Relaxed point defects in AgYTe2 (Pnma)

Each is one defect in a periodic cell, named by the atoms that it adds and removes. Nearby atoms may have rearranged, and its site needn't be the most stable one. Unless it was free, the lattice is the bulk crystal's, which may come from another functional.

One interstitial H atom (Ag16HTe32Y16, charge +1), relaxed in r2SCAN:
65
Lattice="0 8.9489 -7.3034 0 -8.9489 -7.3034 -15.1842 0 0" pbc="T T T"
Te -8.291 -1.138 -12.962
Te -4.251 1.105 -12.956
Te -11.857 1 -12.713
Te -0.663 -1.117 -12.621
Ag -6.762 -3.361 -11.803
Ag -6.763 1.082 -11.805
H -11.365 1.909 -11.338
Y -13.228 -1.263 -10.99
Y -13.314 3.466 -11.041
Y -1.992 -3.367 -10.824
Y -1.988 1.104 -10.807
Ag -8.362 -1.139 -10.14
Ag -8.357 3.336 -10.114
Te -3.328 -5.604 -9.322
Te -3.298 -1.133 -9.287
Te -14.442 1.109 -9.312
Te -3.301 3.348 -9.289
Te -14.487 -3.425 -9.24
Te -14.491 5.623 -9.246
Te -10.884 -5.62 -8.966
Te -6.866 -3.366 -8.981
Te -10.881 -1.13 -8.982
Te -6.866 1.096 -8.985
Te -10.912 3.312 -9.024
Te -6.882 5.586 -8.994
Ag -0.841 -5.652 -8.152
Ag -0.771 -1.124 -8.156
Ag -0.781 3.33 -8.143
Ag -0.839 7.864 -8.131
Y -9.418 -7.826 -7.53
Y -9.549 -3.378 -7.456
Y -9.569 5.572 -7.477
Y -9.545 1.097 -7.443
Y -5.58 -5.6 -7.167
Y -5.587 -1.128 -7.158
Y -5.591 3.344 -7.172
Y -5.586 7.812 -7.164
Ag -14.358 1.116 -6.481
Ag -14.497 -7.733 -6.423
Ag -14.363 -3.345 -6.413
Ag -14.368 5.569 -6.415
Te -4.238 1.112 -5.66
Te -4.248 5.582 -5.654
Te -8.292 -5.624 -5.636
Te -4.25 -3.367 -5.647
Te -8.293 -1.144 -5.621
Te -8.295 3.357 -5.648
Te -0.748 -5.56 -5.324
Te -11.838 -3.389 -5.3
Te -0.687 -1.112 -5.323
Te -11.839 1.103 -5.333
Te -0.682 3.342 -5.318
Te -11.835 5.575 -5.315
Ag -6.777 1.114 -4.575
Ag -6.768 -3.39 -4.511
Y -13.175 -1.115 -3.803
Y -13.164 3.323 -3.799
Y -2.011 -3.337 -3.496
Y -1.966 1.116 -3.514
Ag -8.402 -1.105 -2.783
Ag -8.363 3.338 -2.822
Te -3.327 -1.104 -1.998
Te -14.443 1.106 -1.947
Te -6.791 1.106 -1.742
Te -10.924 -1.092 -1.619

One interstitial H atom (Ag16HTe32Y16, charge -1), loosely relaxed in r2SCAN:
65
Lattice="0 8.9489 -7.3034 0 -8.9489 -7.3034 -15.1842 0 0" pbc="T T T"
Ag -14.306 1.116 -13.283
Te -8.273 -1.115 -12.967
Te -4.266 1.123 -12.991
Te -0.709 -1.164 -12.634
Te -11.7 1.115 -12.455
Ag -6.791 -3.35 -11.775
Ag -6.773 1.121 -11.815
Y -13.148 -1.203 -11.132
Y -13.145 3.442 -11.14
Y -1.973 1.118 -10.873
Y -2.011 -3.368 -10.803
Ag -8.389 -1.101 -10.148
Ag -8.39 3.336 -10.146
Te -3.318 -5.676 -9.385
Te -14.453 1.121 -9.375
Te -14.468 -3.391 -9.335
Te -3.332 -1.1 -9.323
Te -3.332 3.334 -9.322
Te -14.464 5.628 -9.336
Te -10.971 -5.6 -8.994
Te -6.921 -3.342 -8.955
Te -10.897 -1.128 -8.976
Te -6.859 1.118 -8.991
Te -10.901 3.366 -8.977
Te -6.921 5.581 -8.955
Ag -0.773 -1.114 -8.256
Ag -0.853 -5.513 -8.194
Ag -0.774 3.353 -8.25
Ag -0.85 7.752 -8.19
Y -9.612 -7.83 -7.47
Y -9.548 1.12 -7.468
Y -9.653 -3.377 -7.411
Y -9.654 5.612 -7.409
Y -5.584 -5.593 -7.233
Y -5.579 7.835 -7.232
Y -5.572 -1.093 -7.141
Y -5.573 3.334 -7.144
Ag -14.425 1.123 -6.608
Ag -14.329 -3.384 -6.535
Ag -14.334 5.62 -6.535
Te -8.278 -5.594 -5.663
Te -4.285 -3.379 -5.653
Te -4.284 5.619 -5.652
Te -8.286 -1.117 -5.637
Te -4.203 1.121 -5.601
Te -8.286 3.355 -5.639
Te -0.8 -1.212 -5.431
Te -11.859 1.122 -5.438
Te -0.801 3.454 -5.429
Te -0.706 -5.547 -5.333
Te -11.903 -3.165 -5.257
Te -11.905 5.408 -5.254
Ag -6.791 -3.361 -4.471
Ag -6.745 1.121 -4.528
H -14.539 1.117 -4.11
Y -13.428 -0.789 -3.772
Y -13.43 3.03 -3.77
Y -2.008 -3.345 -3.501
Y -1.593 1.118 -3.548
Ag -8.437 -1.135 -2.81
Ag -8.438 3.372 -2.81
Te -3.314 -1.036 -2.082
Te -10.967 -1.113 -1.685
Te -6.913 1.118 -1.701
Te -14.394 1.119 -1.43

One interstitial H atom (Ag16HTe32Y16, charge -3), loosely relaxed in r2SCAN:
65
Lattice="0 8.9489 -7.3034 0 -8.9489 -7.3034 -15.1842 0 0" pbc="T T T"
Te -8.231 -1.161 -12.973
Ag -14.426 1.123 -12.955
Te -4.253 1.121 -13.008
Te -0.835 -1.389 -12.779
Te -11.508 1.127 -12.407
Ag -6.773 1.119 -11.859
Ag -6.774 -3.416 -11.765
Y -13.279 -1.042 -11.239
Y -13.305 3.289 -11.231
Y -1.704 1.112 -11.084
Y -2.014 -3.315 -10.784
Ag -8.442 -1.091 -10.154
Ag -8.446 3.321 -10.154
Te -3.348 -5.671 -9.422
Te -3.305 -1.005 -9.371
Te -3.306 3.241 -9.376
Te -14.464 -3.337 -9.35
Te -14.415 1.11 -9.259
Te -14.458 5.593 -9.334
Te -10.937 -5.595 -8.967
Te -10.947 -1.133 -8.995
Te -6.893 1.115 -9.021
Te -10.952 3.368 -8.997
Te -6.947 5.568 -8.955
Te -6.948 -3.332 -8.948
Ag -0.823 -5.561 -8.343
Ag -0.781 3.344 -8.255
Ag -0.796 -1.112 -8.212
Y -9.603 1.121 -7.5
Y -9.614 -7.83 -7.393
Y -9.707 -3.351 -7.374
Y -9.699 5.584 -7.383
Y -5.559 7.832 -7.252
Y -5.55 -5.58 -7.247
Y -5.541 -1.081 -7.194
Y -5.537 3.322 -7.203
Ag -14.265 -3.335 -6.561
Ag -14.425 1.098 -6.517
Ag -14.243 5.504 -6.547
Te -8.23 -5.553 -5.674
Te -4.297 -3.34 -5.655
Te -8.275 -1.083 -5.672
Te -8.271 3.328 -5.676
Te -4.295 5.588 -5.668
Te -4.205 1.123 -5.625
Te -0.872 -5.329 -5.468
Te -0.769 -1.181 -5.366
Te -11.857 1.122 -5.36
Te -0.778 3.415 -5.388
Te -11.903 -3.215 -5.197
Te -11.88 5.454 -5.191
Ag -6.788 -3.294 -4.474
Ag -6.721 1.125 -4.514
H -14.548 1.125 -3.959
Y -13.409 -0.817 -3.68
Y -13.413 3.069 -3.69
Y -2.005 -3.392 -3.467
Y -1.601 1.123 -3.498
Ag -8.425 -1.147 -2.835
Ag -8.434 3.388 -2.84
Te -3.36 -1.035 -2.127
Te -10.929 -1.116 -1.663
Te -6.927 1.124 -1.694
Te -14.335 1.125 -1.259
Ag -0.834 -1.125 -1.053

One interstitial H atom (Ag16HTe32Y16, charge -2, atomic moments summing to 0.6 μB), relaxed in r2SCAN:
65
Lattice="0 8.9489 -7.3034 0 -8.9489 -7.3034 -15.1842 0 0" pbc="T T T"
Ag -14.279 1.112 -13.189
Te -8.256 -1.115 -12.96
Te -4.259 1.132 -13.004
Te -0.706 -1.164 -12.721
Te -11.667 1.105 -12.374
Ag -6.774 -3.359 -11.774
Ag -6.756 1.118 -11.796
Y -13.188 -1.221 -11.117
Y -13.156 3.461 -11.139
Y -1.946 1.122 -10.91
Y -1.995 -3.354 -10.826
Ag -8.428 -1.097 -10.142
Ag -8.411 3.329 -10.147
Te -3.356 -5.66 -9.443
Te -3.387 -1.08 -9.401
Te -14.455 1.125 -9.379
Te -3.337 3.354 -9.379
Te -14.492 -3.385 -9.302
Te -14.448 5.554 -9.258
Te -10.948 -5.586 -8.956
Te -6.895 1.116 -8.971
Te -10.908 3.36 -8.952
Te -6.942 5.573 -8.951
Te -6.933 -3.326 -8.948
Te -10.922 -1.135 -8.943
Ag -0.833 -1.091 -8.354
Ag -0.868 -5.624 -8.335
Ag -0.825 3.311 -8.237
Y -9.632 -7.837 -7.443
Y -9.659 -3.376 -7.369
Y -9.594 1.115 -7.415
Y -9.665 5.616 -7.382
Y -5.554 -5.581 -7.264
Y -5.569 7.84 -7.252
Y -5.554 3.332 -7.172
Y -5.566 -1.093 -7.146
Ag -14.419 1.138 -6.606
Ag -14.288 -3.382 -6.469
Ag -14.303 5.583 -6.435
Te -8.251 -5.601 -5.662
Te -4.271 -3.374 -5.655
Te -4.278 5.617 -5.672
Te -0.812 -1.212 -5.557
Te -8.271 -1.111 -5.617
Te -4.193 1.123 -5.648
Te -8.265 3.351 -5.635
Te -0.704 -5.54 -5.381
Te -11.907 1.096 -5.371
Te -0.788 3.428 -5.42
Te -11.87 -3.169 -5.209
Te -11.86 5.412 -5.196
Ag -6.771 -3.358 -4.469
Ag -6.709 1.122 -4.528
H -14.62 1.105 -4.006
Y -13.561 -0.828 -3.684
Y -13.438 3.047 -3.712
Y -1.594 1.037 -3.559
Y -1.936 -3.287 -3.514
Ag -8.457 -1.141 -2.783
Ag -8.439 3.397 -2.802
Te -3.379 -1.066 -2.102
Te -6.937 1.124 -1.697
Te -10.973 -1.119 -1.647
Ag -0.73 -1.035 -1.328
Te -14.228 1.212 -1.347

One interstitial H atom (Ag16HTe32Y16, atomic moments summing to 0.6 μB), loosely relaxed in r2SCAN:
65
Lattice="0 8.9489 -7.3034 0 -8.9489 -7.3034 -15.1842 0 0" pbc="T T T"
Te -8.274 -1.134 -12.935
Te -4.249 1.107 -12.949
Te -11.884 0.933 -12.736
Te -0.7 -1.148 -12.612
Ag -6.768 -3.374 -11.802
Ag -6.758 1.105 -11.795
H -11.313 2.701 -11.769
Y -13.126 3.304 -11.087
Y -13.208 -1.158 -11.043
Y -1.986 -3.379 -10.797
Y -1.971 1.104 -10.812
Ag -8.387 -1.135 -10.108
Ag -8.383 3.339 -10.081
Te -3.326 -5.618 -9.301
Te -14.477 -3.397 -9.266
Te -3.322 -1.134 -9.303
Te -14.474 1.094 -9.258
Te -3.32 3.332 -9.296
Te -14.462 5.564 -9.282
Te -10.897 -5.623 -8.963
Te -6.877 -3.374 -8.973
Te -10.899 -1.136 -8.952
Te -6.872 1.094 -8.971
Te -6.872 5.578 -8.978
Te -10.894 3.341 -8.906
Ag -0.809 -1.154 -8.153
Ag -0.823 -5.637 -8.138
Ag -0.807 3.34 -8.139
Ag -0.797 7.804 -8.139
Y -9.506 -7.859 -7.5
Y -9.576 -3.383 -7.437
Y -9.563 1.099 -7.429
Y -9.562 5.579 -7.43
Y -5.597 -5.608 -7.156
Y -5.587 -1.14 -7.157
Y -5.591 3.339 -7.161
Y -5.577 7.808 -7.157
Ag -14.456 -7.854 -6.471
Ag -14.359 5.568 -6.457
Ag -14.361 -3.353 -6.442
Ag -14.372 1.104 -6.425
Te -4.241 1.1 -5.657
Te -8.304 -5.633 -5.623
Te -4.261 -3.378 -5.638
Te -8.285 -1.144 -5.624
Te -8.281 3.339 -5.623
Te -4.248 5.571 -5.639
Te -0.683 -5.605 -5.317
Te -11.847 -3.337 -5.315
Te -0.704 -1.139 -5.323
Te -11.845 1.102 -5.302
Te -0.696 3.345 -5.314
Te -11.848 5.584 -5.297
Ag -6.782 -3.396 -4.505
Ag -6.764 1.097 -4.533
Y -13.188 -1.143 -3.797
Y -13.177 3.34 -3.794
Y -1.975 -3.384 -3.503
Y -1.976 1.098 -3.508
Ag -8.393 -1.133 -2.799
Ag -8.378 3.332 -2.799
Te -3.307 -1.142 -1.99
Te -14.468 1.097 -1.987
Te -10.909 -1.141 -1.654
Te -6.829 1.096 -1.704
